Relaxed structures from a DFT study of Mo at the coincidence interface of Ru(0001) with N-terminated TiN(111)

They can include metastable forms and reference structures, such as a clean host or a free molecule. Learned potentials proposed many of the starting structures, and made any amorphous part.

A periodic cell (MoN52Ru95Ti39), relaxed in r2SCAN with the first 42 atoms held:
187
Lattice="10.8172 0 0 -5.4086 9.368 0 0 0 21.232" pbc="T T T"
Ti 9.142 0.447 17.533
Ti 2.053 4.12 17.533
Ti -0.006 6.266 17.526
Ti 2.904 6.96 17.526
Ti -2.039 8.423 17.533
Ti 0.849 9.133 17.526
Ti 4.146 1.973 17.613
Ti 7.047 2.635 17.568
Ti -0.863 3.334 17.613
Ti 4.995 4.84 17.568
Ti -2.886 5.515 17.568
Ti 5.872 7.684 17.613
Ti 1.249 1.207 17.658
N 6.658 4.33 18.434
N 5.812 1.442 18.498
N 8.687 2.13 18.496
N 3.737 3.673 18.496
N -1.236 5.042 18.498
N 4.58 6.506 18.498
N -3.269 7.188 18.496
N 1.652 5.78 18.646
N -0.401 7.94 18.646
N 2.496 8.638 18.646
N 2.963 0.699 18.653
N 0.832 2.946 18.653
N 5.36 9.345 18.653
Ru 1.287 4.35 20.306
Ru -1.457 8.971 20.306
Ru 3.917 9.037 20.306
Ru 2.669 1.918 20.371
Ru 5.381 1.933 20.412
Ru 8.085 2.048 20.424
Ru -0.076 2.082 20.371
Ru 3.967 4.235 20.424
Ru 6.658 4.33 20.426
Ru -1.445 4.423 20.412
Ru 2.571 6.641 20.393
Ru 5.22 6.634 20.412
Ru -2.897 6.708 20.424
Ru -0.116 6.714 20.393
Ru -4.254 8.991 20.371
Ru 1.291 9.004 20.393
Ru -0.104 0.448 1.21
Ru 2.596 0.429 1.209
Ru 5.297 0.426 1.223
Ru 8.016 0.44 1.217
Ru -1.436 2.786 1.24
Ru 1.261 2.777 1.21
Ru 3.954 2.762 1.241
Ru -2.812 5.122 1.249
Ru -0.085 5.117 1.223
Ru 2.604 5.116 1.213
Ru -4.172 7.474 1.24
Ru -1.458 7.465 1.211
Ru 1.251 7.462 1.21
Ru 3.95 7.479 1.223
Ru 6.664 2.784 1.251
Ru 5.309 5.115 1.251
Ru 1.261 4.353 3.346
Ru -0.099 6.694 3.341
Ru 2.607 6.692 3.345
Ru -1.453 9.028 3.341
Ru 1.259 9.037 3.344
Ru 3.955 9.04 3.347
Ru -0.095 2.013 3.362
Ru 2.609 2.003 3.359
Ru 5.319 2.003 3.363
Ru 8.02 2.012 3.356
Ru 3.962 4.348 3.356
Ru -1.448 4.364 3.357
Ru 6.663 4.354 3.361
Ru -2.807 6.691 3.354
Ru 5.302 6.688 3.359
Ru -4.16 9.035 3.356
Ru -0.093 0.46 5.499
Ru 2.612 0.467 5.496
Ru 5.312 0.467 5.51
Ru 8.017 0.461 5.532
Ru -1.442 2.804 5.495
Ru 1.252 2.804 5.5
Ru 3.956 2.81 5.498
Ru 6.656 2.814 5.495
Ru -2.797 5.144 5.504
Ru -0.09 5.146 5.521
Ru 2.609 5.154 5.516
Ru 5.322 5.154 5.51
Ru -4.146 7.491 5.501
Ru -1.44 7.488 5.511
Ru 1.263 7.489 5.512
Ru 3.96 7.488 5.52
Ru -0.098 2.026 7.609
Ru 2.61 2.035 7.608
Ru 5.319 2.046 7.635
Ru 8 2.052 7.623
Ru 1.268 4.373 7.624
Ru 3.987 4.393 7.632
Ru -2.788 6.691 7.639
Ru -4.138 9.061 7.606
Ru -1.45 9.056 7.607
Ru -1.444 4.387 7.653
Ru 6.674 4.383 7.673
Ru -0.071 6.721 7.653
Ru 2.61 6.739 7.66
Ru 5.325 6.715 7.654
Ru 1.266 9.068 7.663
Ru 3.954 9.073 7.651
Ru -0.051 0.42 9.67
Ru 2.652 0.518 9.663
Ru 5.304 0.548 9.679
Ru -1.462 2.746 9.677
Ru 1.207 2.801 9.659
Ru 3.906 2.905 9.681
Ru -0.087 5.138 9.722
Ru 2.574 5.194 9.686
Ru -4.037 7.515 9.685
Ru -1.374 7.535 9.689
Ru 3.999 7.482 9.711
Ru 6.583 2.812 9.755
Ru -2.707 5.129 9.807
Ru 5.314 5.248 9.789
Ru 1.286 7.533 9.759
Mo 8.049 0.505 9.852
N 6.649 4.312 11.305
N 5.875 1.378 11.494
N 8.707 2.023 11.494
N -1.245 5.046 11.469
N 1.644 5.754 11.478
N 4.54 6.458 11.485
N -0.395 7.897 11.497
N 2.462 8.582 11.456
N 2.91 0.673 11.638
N 0.855 2.885 11.629
N 3.733 3.552 11.59
N -3.364 7.222 11.579
N 5.371 9.355 11.633
Ti 4.591 0.193 12.531
Ti -0.407 1.686 12.497
Ti 2.505 2.358 12.512
Ti 5.425 3.044 12.474
Ti 8.339 3.814 12.473
Ti 0.419 4.574 12.549
Ti 3.303 5.237 12.536
Ti 6.209 5.978 12.493
Ti -1.687 6.728 12.515
Ti -3.782 8.876 12.519
Ti 1.241 7.417 12.595
Ti 4.146 8.125 12.569
Ti 7.503 0.918 12.65
N 4.166 1.913 13.848
N 7.064 2.632 13.808
N -0.858 3.337 13.822
N 4.997 4.79 13.811
N -2.92 5.492 13.793
N -0.016 6.222 13.829
N 2.91 6.942 13.835
N 5.82 7.66 13.847
N 0.822 9.108 13.845
N 9.157 0.45 13.866
N 1.242 1.186 13.892
N 2.067 4.071 13.857
N -2.078 8.393 13.856
Ti 5.814 1.411 15.045
Ti 8.732 2.143 15.044
Ti 3.742 3.603 15.04
Ti 6.655 4.298 14.992
Ti -1.242 5.03 15.026
Ti 1.667 5.773 15.048
Ti 4.56 6.488 15.043
Ti -3.329 7.184 15.035
Ti -0.401 7.899 15.037
Ti 2.912 0.712 15.073
Ti 0.817 2.873 15.068
Ti 2.472 8.618 15.061
Ti 5.392 9.355 15.071
N 7.491 0.95 16.245
N 5.401 3.114 16.213
N 8.323 3.835 16.21
N 3.321 5.274 16.241
N 6.241 5.999 16.209
N -1.668 6.723 16.235
N 4.572 0.234 16.256
N -0.404 1.677 16.288
N 2.486 2.387 16.282
N 0.411 4.56 16.253
N 1.244 7.439 16.269
N 4.159 8.158 16.262
N -3.749 8.89 16.281

A periodic cell (MoN52Ru95Ti39), relaxed in r2SCAN with the first 42 atoms held:
187
Lattice="10.8172 0 0 -5.4086 9.368 0 0 0 21.232" pbc="T T T"
Ti 9.142 0.447 17.533
Ti 2.053 4.12 17.533
Ti -0.006 6.266 17.526
Ti 2.904 6.96 17.526
Ti -2.039 8.423 17.533
Ti 0.849 9.133 17.526
Ti 4.146 1.973 17.613
Ti 7.047 2.635 17.568
Ti -0.863 3.334 17.613
Ti 4.995 4.84 17.568
Ti -2.886 5.515 17.568
Ti 5.872 7.684 17.613
Ti 1.249 1.207 17.658
N 6.658 4.33 18.434
N 5.812 1.442 18.498
N 8.687 2.13 18.496
N 3.737 3.673 18.496
N -1.236 5.042 18.498
N 4.58 6.506 18.498
N -3.269 7.188 18.496
N 1.652 5.78 18.646
N -0.401 7.94 18.646
N 2.496 8.638 18.646
N 2.963 0.699 18.653
N 0.832 2.946 18.653
N 5.36 9.345 18.653
Ru 1.287 4.35 20.306
Ru -1.457 8.971 20.306
Ru 3.917 9.037 20.306
Ru 2.669 1.918 20.371
Ru 5.381 1.933 20.412
Ru 8.085 2.048 20.424
Ru -0.076 2.082 20.371
Ru 3.967 4.235 20.424
Ru 6.658 4.33 20.426
Ru -1.445 4.423 20.412
Ru 2.571 6.641 20.393
Ru 5.22 6.634 20.412
Ru -2.897 6.708 20.424
Ru -0.116 6.714 20.393
Ru -4.254 8.991 20.371
Ru 1.291 9.004 20.393
Ru -0.106 0.434 1.213
Ru 2.595 0.416 1.21
Ru 5.295 0.413 1.223
Ru 8.014 0.428 1.212
Ru 3.951 2.749 1.24
Ru -1.44 2.773 1.242
Ru 1.26 2.764 1.21
Ru -0.086 5.104 1.221
Ru 2.602 5.103 1.212
Ru 5.308 5.101 1.25
Ru 1.25 7.45 1.208
Ru -4.173 7.46 1.241
Ru -1.459 7.452 1.211
Ru 3.95 7.465 1.224
Ru 6.663 2.772 1.25
Ru -2.813 5.109 1.25
Ru 1.257 4.326 3.341
Ru -0.104 6.665 3.341
Ru 2.603 6.661 3.34
Ru -1.453 9 3.341
Ru 1.252 9.008 3.34
Ru 3.95 9.012 3.343
Ru -0.098 1.984 3.358
Ru 2.605 1.975 3.36
Ru 5.316 1.975 3.36
Ru 8.013 1.986 3.356
Ru -1.453 4.335 3.358
Ru 3.959 4.319 3.356
Ru 6.66 4.322 3.364
Ru -2.808 6.662 3.353
Ru 5.297 6.66 3.357
Ru -4.163 9.007 3.358
Ru -0.1 0.413 5.503
Ru 2.608 0.428 5.491
Ru 5.304 0.42 5.52
Ru 8.005 0.422 5.504
Ru -1.462 2.752 5.494
Ru 1.251 2.759 5.492
Ru 3.951 2.762 5.503
Ru 6.652 2.763 5.512
Ru -2.806 5.091 5.509
Ru -0.101 5.098 5.519
Ru 2.603 5.104 5.512
Ru 5.315 5.104 5.51
Ru -4.156 7.438 5.488
Ru -1.449 7.443 5.512
Ru 1.25 7.444 5.509
Ru 3.964 7.438 5.513
Ru -0.104 1.97 7.601
Ru 2.596 1.979 7.613
Ru 7.989 1.984 7.642
Ru 1.26 4.313 7.616
Ru 3.979 4.332 7.64
Ru -2.801 6.631 7.628
Ru -0.089 6.653 7.649
Ru 2.602 6.668 7.643
Ru -4.148 9 7.608
Ru -1.457 8.998 7.619
Ru 1.241 8.993 7.645
Ru 3.956 9.006 7.615
Ru 5.31 1.981 7.663
Ru -1.462 4.311 7.651
Ru 6.661 4.313 7.685
Ru 5.319 6.652 7.651
Mo -0.063 0.353 9.682
Ru 5.295 0.43 9.723
Ru 7.992 0.355 9.692
Ru 2.636 0.475 9.664
Ru -1.5 2.648 9.693
Ru 1.196 2.757 9.666
Ru 3.883 2.842 9.693
Ru -0.128 5.066 9.705
Ru 2.567 5.135 9.695
Ru -4.042 7.437 9.687
Ru 1.256 7.435 9.727
Ru 4.003 7.419 9.703
Ru -1.405 7.456 9.683
Ru 6.592 2.697 9.81
Ru -2.728 5.053 9.799
Ru 5.317 5.181 9.797
N 6.663 4.332 11.298
N 5.85 1.434 11.479
N -1.238 5.095 11.479
N 1.647 5.801 11.464
N 4.541 6.491 11.487
N -0.392 7.955 11.46
N 2.48 8.643 11.485
N 2.927 0.7 11.634
N 8.781 2.181 11.595
N 0.862 2.917 11.641
N 3.727 3.589 11.575
N -3.345 7.248 11.584
N 10.784 0.052 11.655
Ti 7.528 0.974 12.531
Ti 2.514 2.386 12.512
Ti 5.42 3.103 12.497
Ti 8.351 3.893 12.498
Ti 3.299 5.272 12.536
Ti 6.202 6.031 12.492
Ti -1.669 6.78 12.536
Ti 4.125 8.174 12.545
Ti -3.765 8.906 12.508
Ti 4.605 0.237 12.561
Ti -0.397 1.748 12.554
Ti 0.425 4.61 12.551
Ti 1.248 7.464 12.577
N 4.171 1.944 13.846
N 7.069 2.663 13.81
N 5.003 4.818 13.806
N -2.916 5.53 13.808
N -0.004 6.26 13.828
N 2.917 6.976 13.828
N 5.827 7.688 13.846
N 0.836 9.145 13.832
N 9.152 0.484 13.864
N 1.251 1.214 13.904
N -0.842 3.386 13.853
N 2.074 4.101 13.857
N -2.074 8.427 13.855
Ti 5.823 1.435 15.041
Ti 8.725 2.17 15.046
Ti 3.747 3.626 15.038
Ti 6.658 4.336 15.003
Ti -1.229 5.061 15.038
Ti 1.669 5.805 15.043
Ti 4.563 6.508 15.036
Ti -3.319 7.211 15.039
Ti -0.398 7.92 15.046
Ti 2.472 8.653 15.043
Ti 0 0.002 15.079
Ti 2.92 0.736 15.074
Ti 0.832 2.903 15.081
N 7.494 0.967 16.242
N 5.407 3.131 16.212
N 8.324 3.853 16.214
N 3.324 5.293 16.239
N 6.241 6.019 16.211
N -1.662 6.743 16.241
N 4.581 0.251 16.257
N -0.403 1.69 16.286
N 2.491 2.402 16.287
N 0.417 4.578 16.258
N 1.249 7.456 16.267
N 4.16 8.175 16.256
N -3.748 8.908 16.285

A periodic cell (MoN52Ru95Ti39), relaxed in r2SCAN with the first 42 atoms held:
187
Lattice="10.8172 0 0 -5.4086 9.368 0 0 0 21.232" pbc="T T T"
Ti 9.142 0.447 17.533
Ti 2.053 4.12 17.533
Ti -0.006 6.266 17.526
Ti 2.904 6.96 17.526
Ti -2.039 8.423 17.533
Ti 0.849 9.133 17.526
Ti 4.146 1.973 17.613
Ti 7.047 2.635 17.568
Ti -0.863 3.334 17.613
Ti 4.995 4.84 17.568
Ti -2.886 5.515 17.568
Ti 5.872 7.684 17.613
Ti 1.249 1.207 17.658
N 6.658 4.33 18.434
N 5.812 1.442 18.498
N 8.687 2.13 18.496
N 3.737 3.673 18.496
N -1.236 5.042 18.498
N 4.58 6.506 18.498
N -3.269 7.188 18.496
N 1.652 5.78 18.646
N -0.401 7.94 18.646
N 2.496 8.638 18.646
N 2.963 0.699 18.653
N 0.832 2.946 18.653
N 5.36 9.345 18.653
Ru 1.287 4.35 20.306
Ru -1.457 8.971 20.306
Ru 3.917 9.037 20.306
Ru 2.669 1.918 20.371
Ru 5.381 1.933 20.412
Ru 8.085 2.048 20.424
Ru -0.076 2.082 20.371
Ru 3.967 4.235 20.424
Ru 6.658 4.33 20.426
Ru -1.445 4.423 20.412
Ru 2.571 6.641 20.393
Ru 5.22 6.634 20.412
Ru -2.897 6.708 20.424
Ru -0.116 6.714 20.393
Ru -4.254 8.991 20.371
Ru 1.291 9.004 20.393
Ru -0.108 0.438 1.209
Ru 2.593 0.419 1.21
Ru 5.293 0.414 1.221
Ru 8.013 0.43 1.211
Ru -1.441 2.777 1.24
Ru 1.258 2.768 1.209
Ru 3.95 2.752 1.239
Ru -0.087 5.109 1.22
Ru 2.6 5.107 1.211
Ru -4.175 7.463 1.24
Ru -1.461 7.456 1.211
Ru 1.248 7.453 1.208
Ru 3.946 7.47 1.22
Ru 6.661 2.776 1.251
Ru -2.816 5.112 1.25
Ru 5.308 5.105 1.25
Ru 5.307 1.982 3.35
Ru 8.014 1.994 3.349
Ru 1.253 4.331 3.341
Ru -0.107 6.673 3.34
Ru 2.599 6.67 3.339
Ru 5.297 6.672 3.35
Ru -1.459 9.008 3.341
Ru 1.25 9.015 3.339
Ru 3.947 9.019 3.34
Ru -0.101 1.991 3.358
Ru 2.601 1.982 3.359
Ru -1.454 4.336 3.35
Ru 3.954 4.322 3.35
Ru 6.656 4.33 3.375
Ru -2.818 6.674 3.35
Ru -4.167 9.015 3.358
Ru -0.105 0.424 5.498
Ru 2.599 0.433 5.499
Ru 5.299 0.43 5.517
Ru 8.002 0.423 5.511
Ru -1.462 2.767 5.498
Ru 1.24 2.771 5.499
Ru 3.948 2.774 5.498
Ru 6.648 2.764 5.506
Ru -2.802 5.111 5.507
Ru -0.108 5.111 5.517
Ru 2.594 5.118 5.51
Ru 5.297 5.121 5.505
Ru -4.16 7.453 5.498
Ru -1.453 7.454 5.51
Ru 1.244 7.454 5.512
Ru 3.951 7.456 5.517
Ru -0.112 1.983 7.61
Ru 2.595 1.995 7.61
Ru 7.999 1.987 7.634
Ru -1.451 4.32 7.649
Ru 1.248 4.33 7.621
Ru 3.95 4.337 7.633
Ru -2.808 6.669 7.632
Ru -4.158 9.013 7.609
Ru -1.463 9.011 7.622
Ru 3.946 9.019 7.623
Ru 5.288 1.986 7.652
Mo 6.652 4.331 7.674
Ru -0.099 6.668 7.656
Ru 2.595 6.684 7.655
Ru 5.303 6.685 7.651
Ru 1.235 9.009 7.657
Ru -0.077 0.377 9.661
Ru 7.995 0.372 9.698
Ru 2.624 0.478 9.661
Ru 5.293 0.463 9.721
Ru -1.506 2.668 9.693
Ru 1.187 2.771 9.661
Ru 3.883 2.861 9.692
Ru -0.143 5.087 9.718
Ru 2.55 5.149 9.696
Ru 3.982 7.443 9.721
Ru -4.055 7.464 9.693
Ru -1.411 7.473 9.697
Ru 1.24 7.453 9.74
Ru 6.598 2.741 9.764
Ru -2.768 5.075 9.756
Ru 5.299 5.175 9.763
N 6.66 4.328 11.321
N 5.841 1.409 11.498
N -1.214 5.086 11.503
N 1.657 5.794 11.481
N 4.54 6.501 11.499
N -0.385 7.937 11.474
N 2.488 8.631 11.476
N 10.786 0.024 11.634
N 2.918 0.69 11.633
N 8.769 2.17 11.584
N 0.867 2.91 11.635
N 3.735 3.583 11.585
N -3.337 7.239 11.581
Ti 7.522 0.957 12.544
Ti -0.394 1.72 12.511
Ti 2.517 2.377 12.511
Ti 5.431 3.086 12.478
Ti 8.356 3.889 12.476
Ti 3.309 5.272 12.541
Ti 6.201 6.02 12.476
Ti -1.664 6.765 12.544
Ti -3.777 8.896 12.51
Ti 4.597 0.221 12.559
Ti 0.437 4.6 12.557
Ti 1.252 7.455 12.584
Ti 4.132 8.173 12.558
N 7.069 2.657 13.809
N 5.006 4.814 13.809
N -2.912 5.522 13.808
N 0.001 6.252 13.837
N 2.917 6.971 13.837
N 5.829 7.684 13.85
N 0.836 9.137 13.837
N 9.156 0.481 13.861
N 1.251 1.208 13.899
N 4.17 1.934 13.851
N -0.837 3.372 13.851
N 2.079 4.093 13.862
N -2.072 8.417 13.861
Ti 5.82 1.428 15.043
Ti 8.731 2.165 15.041
Ti 3.748 3.619 15.041
Ti 6.66 4.33 14.998
Ti -1.226 5.055 15.042
Ti 1.673 5.798 15.047
Ti 4.567 6.508 15.042
Ti -3.319 7.208 15.041
Ti -0.394 7.916 15.048
Ti 2.474 8.647 15.048
Ti -0.001 0.002 15.077
Ti 2.92 0.726 15.077
Ti 0.832 2.894 15.077
N 7.496 0.966 16.241
N 5.409 3.127 16.212
N 8.326 3.849 16.212
N 3.327 5.288 16.241
N 6.243 6.015 16.211
N -1.662 6.738 16.241
N 4.58 0.247 16.258
N -0.403 1.688 16.286
N 2.492 2.398 16.286
N 0.418 4.572 16.258
N 1.25 7.453 16.269
N 4.162 8.172 16.258
N -3.749 8.905 16.286

A slab (MoN52Ru96Ti39), relaxed in r2SCAN with the first 42 atoms held:
188
Lattice="10.8172 0 0 -5.4086 9.368 0 0 0 32.32" pbc="T T F"
Ti 9.144 0.447 12.426
Ti 2.055 4.119 12.426
Ti -0.004 6.265 12.419
Ti 2.906 6.959 12.419
Ti -2.037 8.423 12.426
Ti 0.85 9.132 12.419
Ti 4.148 1.972 12.506
Ti 7.049 2.635 12.461
Ti -0.861 3.333 12.506
Ti 4.997 4.84 12.461
Ti -2.885 5.514 12.461
Ti 5.874 7.683 12.506
Ti 1.251 1.207 12.551
N 6.66 4.33 13.327
N 5.814 1.442 13.391
N 8.689 2.129 13.389
N 3.739 3.672 13.389
N -1.234 5.041 13.391
N 4.582 6.506 13.391
N -3.267 7.187 13.389
N 2.965 0.698 13.546
N 0.834 2.946 13.546
N 1.654 5.78 13.539
N -0.399 7.939 13.539
N 2.498 8.637 13.539
N 5.362 9.345 13.546
Ru 1.289 4.349 15.199
Ru -1.455 8.971 15.199
Ru 3.919 9.037 15.199
Ru 2.671 1.917 15.264
Ru 5.382 1.933 15.306
Ru 8.087 2.047 15.318
Ru -0.074 2.081 15.264
Ru 3.969 4.234 15.318
Ru 6.66 4.33 15.319
Ru -1.444 4.422 15.306
Ru 2.573 6.64 15.287
Ru 5.222 6.634 15.306
Ru -2.895 6.707 15.318
Ru -0.114 6.713 15.287
Ru -4.252 8.99 15.264
Ru 1.293 9.004 15.287
Mo 0.003 6.251 5.511
N -1.201 5.089 6.327
N 1.61 5.786 6.323
N -0.397 7.88 6.319
N 0.008 0.01 6.489
N 2.934 0.712 6.499
N 5.819 1.435 6.489
N 8.749 2.194 6.492
N 0.836 2.909 6.542
N 3.736 3.623 6.492
N 6.679 4.333 6.486
N 4.558 6.485 6.489
N -3.3 7.206 6.535
N 2.486 8.645 6.526
Ti 5.412 3.131 7.246
Ti 4.587 0.233 7.298
Ti 7.489 1.003 7.258
Ti -0.426 1.674 7.278
Ti 2.532 2.393 7.274
Ti 8.331 3.865 7.294
Ti 3.323 5.292 7.295
Ti 6.219 5.996 7.258
Ti 4.184 8.175 7.268
Ti -3.747 8.912 7.279
Ti 0.455 4.441 7.511
Ti -1.779 6.767 7.504
Ti 1.346 7.545 7.497
N 5.003 4.812 8.749
N 2.915 6.967 8.747
N 0.829 9.138 8.746
N 9.172 0.5 8.78
N 1.259 1.194 8.801
N 4.153 1.932 8.76
N 7.081 2.646 8.752
N -0.829 3.372 8.764
N 2.085 4.09 8.766
N -2.909 5.526 8.757
N 0.002 6.251 8.794
N 5.818 7.7 8.78
N -2.07 8.418 8.765
Ti 2.918 0.698 9.934
Ti 5.832 1.422 9.904
Ti 8.764 2.175 9.912
Ti 3.72 3.603 9.907
Ti 6.656 4.354 9.881
Ti 4.542 6.527 9.909
Ti -3.328 7.214 9.934
Ti 2.487 8.658 9.923
Ti 0.007 0.005 9.952
Ti 0.839 2.877 9.959
Ti -1.21 5.064 9.973
Ti 1.649 5.79 9.964
Ti -0.394 7.905 9.964
N 4.582 0.247 11.138
N 7.497 0.975 11.126
N 5.406 3.125 11.09
N 8.323 3.847 11.104
N 3.331 5.287 11.123
N 6.232 6.015 11.108
N -1.669 6.736 11.142
N 4.168 8.179 11.147
N -0.403 1.683 11.181
N 2.504 2.389 11.176
N 0.424 4.561 11.16
N 1.259 7.459 11.159
N -3.751 8.907 11.18
Ru -0.104 0.439 17.336
Ru 2.595 0.419 17.336
Ru 5.296 0.415 17.346
Ru 8.017 0.431 17.337
Ru 1.262 2.766 17.337
Ru -0.084 5.107 17.347
Ru 2.604 5.105 17.335
Ru -1.459 7.457 17.336
Ru 1.251 7.453 17.333
Ru 3.95 7.47 17.346
Ru -1.435 2.777 17.365
Ru 3.953 2.75 17.364
Ru 6.665 2.775 17.373
Ru -2.812 5.112 17.373
Ru 5.31 5.104 17.373
Ru -4.172 7.465 17.364
Ru -0.094 1.993 19.492
Ru 2.606 1.982 19.491
Ru 5.316 1.985 19.485
Ru 8.018 1.995 19.485
Ru -1.452 4.338 19.485
Ru 1.259 4.328 19.472
Ru 3.96 4.323 19.485
Ru 6.661 4.331 19.495
Ru -2.811 6.673 19.484
Ru -0.102 6.673 19.466
Ru 2.606 6.67 19.466
Ru 5.303 6.669 19.485
Ru -4.163 9.016 19.49
Ru -1.457 9.011 19.472
Ru 1.255 9.017 19.466
Ru 3.956 9.021 19.471
Ru -0.101 0.428 21.641
Ru 2.606 0.428 21.64
Ru 5.31 0.426 21.637
Ru 8.014 0.425 21.632
Ru -1.45 2.77 21.634
Ru 1.252 2.773 21.64
Ru 3.955 2.769 21.634
Ru 6.662 2.769 21.639
Ru -2.802 5.114 21.639
Ru -0.097 5.115 21.637
Ru 2.601 5.114 21.632
Ru 5.307 5.113 21.639
Ru -4.157 7.457 21.634
Ru -1.449 7.457 21.632
Ru 1.252 7.455 21.626
Ru 3.954 7.456 21.636
Ru -0.1 1.989 23.771
Ru 2.603 1.99 23.771
Ru 5.307 1.99 23.768
Ru 8.014 1.989 23.768
Ru -1.452 4.332 23.769
Ru 1.252 4.332 23.766
Ru 3.955 4.331 23.768
Ru 6.66 4.332 23.77
Ru -2.804 6.676 23.768
Ru -0.1 6.675 23.767
Ru 2.603 6.674 23.767
Ru 5.308 6.675 23.769
Ru -4.157 9.016 23.771
Ru -1.453 9.016 23.766
Ru 1.253 9.015 23.767
Ru 3.956 9.016 23.767
Ru -0.098 0.429 25.817
Ru 2.604 0.43 25.817
Ru 5.312 0.427 25.814
Ru 8.013 0.427 25.814
Ru -1.451 2.772 25.813
Ru 1.252 2.771 25.817
Ru 3.957 2.77 25.813
Ru 6.662 2.77 25.812
Ru -2.802 5.114 25.812
Ru -0.099 5.117 25.814
Ru 2.604 5.114 25.814
Ru 5.308 5.113 25.812
Ru -4.157 7.455 25.813
Ru -1.45 7.456 25.814
Ru 1.253 7.455 25.811
Ru 3.954 7.454 25.814
